Relaxed structures: P6/mmm ThNi2(10-10) on Cmcm V2B3(111)

5 cells of ThNi2(10-10) on 2 of V2B3(111), with [1-216] along [10-1]; the film is strained by +4.7% and −2.4% in the plane and −2.9% along its normal. The learned potential PET-MAD placed the film on the substrate, for up to three pairs of terminations. DFT then relaxed up to 6 Å on each side of the interface, with the rest of the substrate held and the rest of the film rigid, and the same atoms of each slab alone.

The interface (60 B, 40 Ni, 20 Th and 40 V atoms), relaxed in r2SCAN+rVV10:
160
Lattice="8.4691 0 0 -1.0771 9.2248 0 0 0 35.84" pbc="T T F"
B 3.54 4.279 6.663
B 7.775 4.279 6.663
V 1.37 4.916 6.821
V 5.605 4.916 6.821
V 3.477 6.466 6.997
V 7.711 6.466 6.997
B 1.406 7.122 6.986
B 5.641 7.122 6.986
B 2.53 1.464 7.394
B 6.764 1.464 7.394
B 2.466 3.137 7.373
B 6.701 3.137 7.373
V 0.326 2.367 7.585
V 4.561 2.367 7.585
B 0.335 8.017 7.996
B 4.569 8.017 7.996
B 1.4 0.497 8.16
B 5.635 0.497 8.16
V 2.437 8.862 8.269
V 6.671 8.862 8.269
B 1.455 3.959 8.736
B 5.69 3.959 8.736
V 3.554 4.658 8.837
V 7.789 4.658 8.837
V 1.431 6.266 9.018
V 5.665 6.266 9.018
B -0.672 6.972 9.078
B 3.563 6.972 9.078
B 0.412 1.213 9.458
B 4.647 1.213 9.458
V 2.52 2.072 9.601
V 6.755 2.072 9.601
B 0.401 2.928 9.678
B 4.635 2.928 9.678
B 2.51 7.759 10.221
B 6.744 7.759 10.221
V 0.4 8.615 10.323
V 4.635 8.615 10.323
B 3.592 0.244 10.411
B 7.827 0.244 10.411
B 3.6 3.741 10.838
B 7.835 3.741 10.838
V 1.481 4.409 10.916
V 5.715 4.409 10.916
V -0.639 6.037 11.1
V 3.596 6.037 11.1
B 1.481 6.705 11.175
B 5.715 6.705 11.175
B 2.564 0.976 11.572
B 6.798 0.976 11.572
V 0.446 1.832 11.671
V 4.681 1.832 11.671
B 2.561 2.687 11.775
B 6.795 2.687 11.776
B 0.441 7.513 12.332
B 4.677 7.515 12.331
V 2.564 8.373 12.412
V 6.794 8.366 12.421
B 5.753 -0.001 12.516
B 0.44 9.219 12.511
B 1.515 3.497 12.932
B 5.761 3.498 12.946
V 3.641 4.16 13.022
V 7.875 4.157 13.028
V 1.515 5.796 13.199
V 5.749 5.791 13.199
B -0.597 6.447 13.283
B 3.635 6.455 13.271
B 0.482 0.736 13.654
B 4.726 0.745 13.677
V 2.604 1.604 13.781
V 6.844 1.6 13.786
B 4.725 2.449 13.891
B 0.477 2.455 13.89
B 2.599 7.282 14.411
B 6.838 7.25 14.427
V 0.494 8.126 14.53
V 4.718 8.123 14.522
B 2.59 9.002 14.601
B 6.828 8.966 14.596
B 3.676 3.23 15.032
V 1.573 3.94 15.074
V 5.81 3.915 15.112
B 7.945 3.237 15.164
V -0.558 5.544 15.329
V 3.67 5.579 15.309
B 5.795 6.22 15.389
B 1.541 6.275 15.367
V 0.527 1.265 15.743
B 2.645 0.525 15.8
B 6.858 0.473 15.758
V 4.769 1.314 15.851
B 2.582 2.249 16.037
B 6.895 2.184 16.064
V 2.632 7.942 16.472
V 6.898 7.916 16.491
B 4.779 7.035 16.562
B 0.525 7.062 16.669
B 4.739 8.691 16.792
B 0.524 8.794 16.805
Ni 3.542 3.744 16.97
Ni 5.687 5.346 17.221
Ni 1.658 5.432 17.151
Ni 5.781 3.054 17.556
Ni 6.884 0.859 17.728
Ni 2.872 1.201 17.743
Th 0.136 3.272 18.004
Ni -0.568 5.913 18.022
Ni 3.61 6.411 18.109
Ni 0.626 0.528 18.336
Ni 3.672 8.838 18.542
Th 5.981 7.249 19.369
Th 1.095 7.918 19.358
Th 3.084 4.388 19.563
Ni 6.296 4.42 19.579
Th 5.453 1.753 19.786
Ni 2.009 1.823 20.104
Ni 0.057 5.374 20.357
Ni 8.068 0.472 20.454
Ni 3.59 7.361 20.537
Ni 8.049 2.843 20.652
Ni 3.689 0.278 21.363
Ni 4.827 5.393 21.425
Ni 1.497 3.834 21.544
Ni -0.677 7.539 21.526
Th 0.908 1.089 22.687
Th 4.08 2.934 22.687
Th 7.253 4.779 22.687
Th 1.956 6.624 22.687
Th 5.128 8.469 22.687
Ni 3.556 0.167 23.863
Ni 6.728 2.011 23.863
Ni 1.431 3.857 23.863
Ni 4.603 5.701 23.863
Ni -0.694 7.546 23.863
Ni 7.791 0.166 24.896
Ni 2.494 2.01 24.896
Ni 5.667 3.855 24.896
Ni 0.37 5.7 24.896
Ni 3.542 7.545 24.896
Th 5.144 1.085 26.047
Th -0.153 2.93 26.047
Th 3.02 4.775 26.047
Th 6.192 6.62 26.047
Th 0.895 8.465 26.047
Ni 7.798 0.163 27.248
Ni 2.501 2.008 27.248
Ni 5.673 3.853 27.248
Ni 0.377 5.698 27.248
Ni 3.549 7.543 27.248
Ni 3.56 0.163 28.54
Ni 6.732 2.008 28.54
Ni 1.436 3.853 28.54
Ni 4.608 5.698 28.54
Ni -0.689 7.543 28.54
Th 0.915 1.09 29.231
Th 4.087 2.935 29.231
Th 7.26 4.78 29.231
Th 1.963 6.625 29.231
Th 5.135 8.47 29.231

The strained slab of P6/mmm ThNi2(10-10) alone (40 Ni and 20 Th atoms), relaxed in r2SCAN+rVV10:
60
Lattice="8.4691 0 0 -1.0771 9.2248 0 0 0 25.6" pbc="T T F"
Ni 3.283 3.925 6.78
Ni 5.227 2.251 6.923
Th -0.001 3.179 7.246
Ni 1.369 5.414 7.274
Ni 3.518 6.529 7.387
Ni 5.446 4.552 7.512
Ni 3.764 9.019 7.541
Ni 7.133 0.791 7.555
Ni 3.092 1.694 7.741
Ni 7.564 5.554 7.927
Ni 0.903 1.04 8.38
Th 5.954 7.314 8.53
Th 1.192 8.062 8.668
Th 3.169 4.602 9.178
Th 5.534 1.638 9.384
Ni 6.358 4.317 9.715
Ni 3.619 7.651 9.766
Ni -0.118 2.752 9.877
Ni 0.302 5.352 9.89
Ni 2.405 1.933 9.995
Ni 7.967 0.201 10.061
Ni -0.595 7.406 10.946
Ni 4.848 5.844 11.02
Ni 3.649 0.146 11.072
Ni 1.532 3.806 11.174
Th 0.961 1.059 12.238
Th 4.133 2.904 12.238
Th 7.305 4.749 12.238
Th 2.008 6.594 12.238
Th 5.181 8.439 12.238
Ni 3.608 0.137 13.414
Ni 6.78 1.982 13.414
Ni 1.484 3.827 13.414
Ni 4.656 5.672 13.414
Ni -0.641 7.517 13.414
Ni 7.844 0.136 14.447
Ni 2.547 1.981 14.447
Ni 5.719 3.826 14.447
Ni 0.422 5.671 14.447
Ni 3.595 7.516 14.447
Th 5.197 1.055 15.598
Th -0.1 2.9 15.598
Th 3.072 4.745 15.598
Th 6.245 6.59 15.598
Th 0.948 8.435 15.598
Ni 7.851 0.134 16.799
Ni 2.554 1.979 16.799
Ni 5.726 3.824 16.799
Ni 0.429 5.669 16.799
Ni 3.602 7.514 16.799
Ni 3.613 0.134 18.091
Ni 6.785 1.979 18.091
Ni 1.488 3.824 18.091
Ni 4.66 5.669 18.091
Ni -0.636 7.514 18.091
Th 0.968 1.061 18.782
Th 4.14 2.906 18.782
Th 7.312 4.751 18.782
Th 2.015 6.596 18.782
Th 5.188 8.441 18.782

The interface (60 B, 40 Ni, 20 Th and 40 V atoms), relaxed in r2SCAN+rVV10:
160
Lattice="8.4691 0 0 -1.0771 9.2248 0 0 0 36" pbc="T T F"
B 0.35 1.733 6.57
B 4.585 1.733 6.57
V 2.385 2.532 6.811
V 6.619 2.532 6.811
B 0.339 3.371 6.773
B 4.574 3.371 6.773
B 3.466 0.675 7.268
B 7.701 0.675 7.268
B 2.45 8.228 7.316
B 6.685 8.228 7.316
V 0.264 9.149 7.499
V 4.498 9.149 7.499
B 3.487 4.262 7.758
B 7.722 4.262 7.758
V 1.365 4.86 8.004
V 5.6 4.86 8.004
B 1.356 7.185 8.089
B 5.59 7.185 8.089
V -0.763 6.541 8.189
V 3.471 6.541 8.189
B 2.498 1.451 8.647
B 6.733 1.451 8.647
V 0.366 2.308 8.791
V 4.601 2.308 8.791
B 2.494 3.181 8.844
B 6.729 3.181 8.844
B 0.364 7.985 9.374
B 4.598 7.985 9.374
V 2.477 8.856 9.518
V 6.712 8.856 9.518
B 1.438 0.477 9.592
B 5.672 0.477 9.592
B 1.439 3.981 9.988
B 5.673 3.981 9.988
V 3.56 4.656 10.055
V 7.795 4.656 10.055
V 1.44 6.278 10.236
V 5.675 6.278 10.236
B -0.68 6.946 10.321
B 3.554 6.946 10.321
B 0.407 1.22 10.748
B 4.642 1.22 10.748
V 2.53 2.067 10.847
V 6.765 2.067 10.847
B 0.406 2.933 10.94
B 4.641 2.933 10.94
B 2.527 7.75 11.484
B 6.761 7.75 11.484
V 0.41 8.607 11.584
V 4.644 8.607 11.584
B 3.604 0.238 11.682
B 7.839 0.238 11.682
B 3.601 3.75 12.082
B 7.842 3.757 12.085
V 5.728 4.415 12.147
V 1.491 4.41 12.162
V 3.608 6.032 12.35
V -0.629 6.037 12.351
B 1.486 6.692 12.434
B 5.721 6.693 12.426
B 6.8 0.973 12.834
B 2.58 0.978 12.855
V 0.457 1.833 12.945
V 4.684 1.825 12.939
B 2.573 2.692 13.043
B 6.807 2.695 13.016
B 0.448 7.51 13.6
B 4.686 7.505 13.59
V 2.571 8.378 13.706
V 6.802 8.381 13.7
B 0.453 9.223 13.793
B 4.667 9.22 13.797
B 5.749 3.49 14.138
B 1.532 3.502 14.196
V 3.642 4.172 14.255
V 7.891 4.171 14.272
V 1.514 5.788 14.489
V 5.767 5.795 14.495
B 3.638 6.446 14.537
B -0.603 6.48 14.562
V 6.857 1.599 14.925
B 0.493 0.732 14.96
V 2.646 1.602 15.013
B 4.758 0.724 15.06
B 0.507 2.44 15.158
B 4.765 2.423 15.19
B 2.596 7.278 15.661
V 4.715 8.073 15.698
V 0.486 8.152 15.733
B 6.836 7.31 15.789
B 6.733 9.068 15.896
B 2.605 9.044 16.048
B 3.679 3.266 16.219
V 5.817 3.966 16.208
B 7.863 3.179 16.27
V 1.548 3.899 16.368
V -0.543 5.547 16.549
V 3.675 5.51 16.556
B 1.538 6.266 16.68
B 5.784 6.262 16.765
Ni 0.299 1.375 16.933
Ni 2.778 7.734 17.575
Ni 2.592 0.702 17.673
Ni 6.726 8.255 17.671
Th 5.784 1.311 18.001
Ni 3.413 3.177 18.114
Ni 7.86 3.702 18.149
Ni 0.488 7.596 18.104
Ni 5.734 4.742 18.274
Ni 1.482 5.306 18.419
Ni 4.831 7.081 18.402
Th 1.033 2.561 19.672
Ni -0.622 9.166 19.717
Th 7.364 6.318 19.789
Th 3.869 5.044 19.928
Th 2.264 8.566 19.984
Ni 5.438 8.816 19.974
Ni 3.785 2.078 20.297
Ni 6.55 3.571 20.329
Ni 1.4 5.764 20.895
Ni 7.424 1.43 21.351
Ni 5.018 0.358 21.707
Ni 0.241 7.832 21.744
Ni 2.513 3.658 21.808
Ni 5.79 5.473 21.844
Th 1.987 1.018 22.957
Th 5.16 2.863 22.957
Th -0.137 4.708 22.957
Th 3.035 6.553 22.957
Th 6.207 8.398 22.957
Ni 4.635 0.095 24.133
Ni 7.807 1.94 24.133
Ni 2.51 3.785 24.133
Ni 5.683 5.63 24.133
Ni 0.386 7.475 24.133
Ni 0.401 0.094 25.166
Ni 3.574 1.939 25.166
Ni 6.746 3.784 25.166
Ni 1.449 5.629 25.166
Ni 4.621 7.474 25.166
Th 6.224 1.014 26.317
Th 0.927 2.859 26.317
Th 4.099 4.704 26.317
Th 7.271 6.549 26.317
Th 1.974 8.394 26.317
Ni 0.408 0.092 27.518
Ni 3.58 1.937 27.518
Ni 6.753 3.782 27.518
Ni 1.456 5.627 27.518
Ni 4.628 7.472 27.518
Ni 4.639 0.092 28.809
Ni 7.812 1.937 28.809
Ni 2.515 3.782 28.809
Ni 5.687 5.627 28.809
Ni 0.39 7.472 28.809
Th 1.994 1.019 29.501
Th 5.167 2.864 29.501
Th -0.13 4.709 29.501
Th 3.042 6.554 29.501
Th 6.214 8.399 29.501

The interface (60 B, 40 Ni, 20 Th and 40 V atoms), relaxed in r2SCAN+rVV10:
160
Lattice="8.4691 0 0 -1.0771 9.2248 0 0 0 35.84" pbc="T T F"
B 2.465 8.271 6.627
B 6.7 8.271 6.627
B 3.552 0.688 6.798
B 7.786 0.688 6.798
V 0.275 9.077 6.859
V 4.509 9.077 6.859
B 3.519 4.312 7.213
B 7.754 4.312 7.213
V 1.351 4.917 7.361
V 5.585 4.917 7.361
B 1.377 7.193 7.388
B 5.611 7.193 7.388
V -0.743 6.535 7.497
V 3.492 6.535 7.497
B 2.445 1.502 7.772
B 6.679 1.502 7.772
B 2.454 3.199 7.985
B 6.688 3.199 7.985
V 0.326 2.304 8.068
V 4.561 2.304 8.068
B 0.378 7.993 8.697
B 4.612 7.993 8.697
V 2.482 8.857 8.836
V 6.717 8.857 8.836
B 1.461 0.499 8.889
B 5.695 0.499 8.889
B 1.448 3.961 9.278
B 5.683 3.961 9.278
V 3.553 4.654 9.378
V 7.788 4.654 9.378
V 1.443 6.272 9.538
V 5.677 6.272 9.538
B -0.676 6.95 9.627
B 3.558 6.95 9.627
B 0.398 1.225 10.024
B 4.633 1.225 10.024
V 2.522 2.077 10.123
V 6.756 2.077 10.123
B 0.396 2.933 10.217
B 4.631 2.933 10.217
B 2.524 7.753 10.791
B 6.758 7.753 10.791
V 0.411 8.616 10.896
V 4.646 8.616 10.896
B 3.603 0.242 10.987
B 7.837 0.242 10.987
B 3.604 3.745 11.38
B 7.839 3.745 11.38
V 1.487 4.403 11.456
V 5.721 4.403 11.456
V -0.634 6.034 11.642
V 3.597 6.035 11.641
B 1.48 6.691 11.726
B 5.715 6.69 11.721
B 2.562 0.984 12.127
B 6.797 0.985 12.127
V 0.442 1.837 12.225
V 4.683 1.839 12.217
B 2.56 2.691 12.321
B 6.798 2.692 12.32
B 0.447 7.506 12.895
B 4.677 7.503 12.884
V 2.561 8.365 12.986
V 6.793 8.37 12.977
B 0.447 9.22 13.081
B 4.682 9.216 13.076
B 1.514 3.5 13.481
B 5.767 3.509 13.487
V 3.639 4.17 13.576
V 7.875 4.163 13.588
V 5.751 5.793 13.746
V 1.518 5.793 13.762
B -0.601 6.454 13.826
B 3.632 6.458 13.827
B 0.475 0.742 14.214
B 4.708 0.73 14.203
V 2.612 1.592 14.336
V 6.85 1.577 14.333
B 0.47 2.454 14.439
B 4.725 2.453 14.393
B 2.611 7.257 15.023
B 6.833 7.262 14.976
V 4.71 8.119 15.027
V 0.463 8.14 15.057
B 2.607 8.969 15.214
B 6.828 8.99 15.181
B 3.691 3.22 15.567
V 1.567 3.893 15.631
B 7.925 3.26 15.73
V 5.806 3.906 15.674
V -0.569 5.563 15.831
V 3.701 5.564 15.857
B 5.762 6.257 15.925
B 1.501 6.271 15.956
V 4.821 1.368 16.244
B 2.565 0.437 16.334
V 0.536 1.343 16.305
B 6.817 0.455 16.392
B 2.662 2.151 16.594
B 6.87 2.189 16.597
Ni 6.678 7.905 16.904
Ni 2.312 7.849 16.995
Ni 3.828 3.705 17.501
Ni 1.747 5.159 17.564
Ni 5.691 5.47 17.734
Ni 4.431 8.684 17.751
Ni 0.127 6.829 17.882
Ni 3.512 0.913 18.133
Ni 7.489 1.029 18.227
Ni 1.78 2.767 18.294
Th 7.964 3.979 18.764
Th 1.563 0.035 19.391
Th 2.934 5.892 19.537
Th 5.11 2.315 19.608
Th 6.02 7.65 19.58
Ni 3.329 8.691 19.962
Ni 5.601 5.017 20.2
Ni 0.145 6.557 20.383
Ni 7.623 1.229 20.614
Ni 2.293 2.923 20.561
Ni 1.21 4.79 21.544
Ni 3.405 1.042 21.558
Ni 6.609 3.234 21.566
Ni 4.338 6.863 21.582
Ni -0.805 8.499 21.635
Th 6.03 0.3 22.757
Th 0.733 2.145 22.757
Th 3.905 3.99 22.757
Th 7.078 5.835 22.757
Th 1.781 7.68 22.757
Ni 3.381 1.223 23.933
Ni 6.553 3.068 23.933
Ni 1.256 4.913 23.933
Ni 4.428 6.758 23.933
Ni -0.869 8.603 23.933
Ni 7.616 1.222 24.966
Ni 2.319 3.067 24.966
Ni 5.492 4.912 24.966
Ni 0.195 6.757 24.966
Ni 3.367 8.602 24.966
Th 1.797 0.297 26.117
Th 4.969 2.142 26.117
Th -0.328 3.987 26.117
Th 2.845 5.832 26.117
Th 6.017 7.676 26.117
Ni 7.623 1.22 27.318
Ni 2.326 3.065 27.318
Ni 5.499 4.91 27.318
Ni 0.202 6.755 27.318
Ni 3.374 8.6 27.318
Ni 3.385 1.22 28.61
Ni 6.558 3.065 28.61
Ni 1.261 4.91 28.61
Ni 4.433 6.755 28.61
Ni -0.864 8.6 28.61
Th 6.037 0.302 29.301
Th 0.74 2.147 29.301
Th 3.913 3.992 29.301
Th 7.085 5.837 29.301
Th 1.788 7.682 29.301
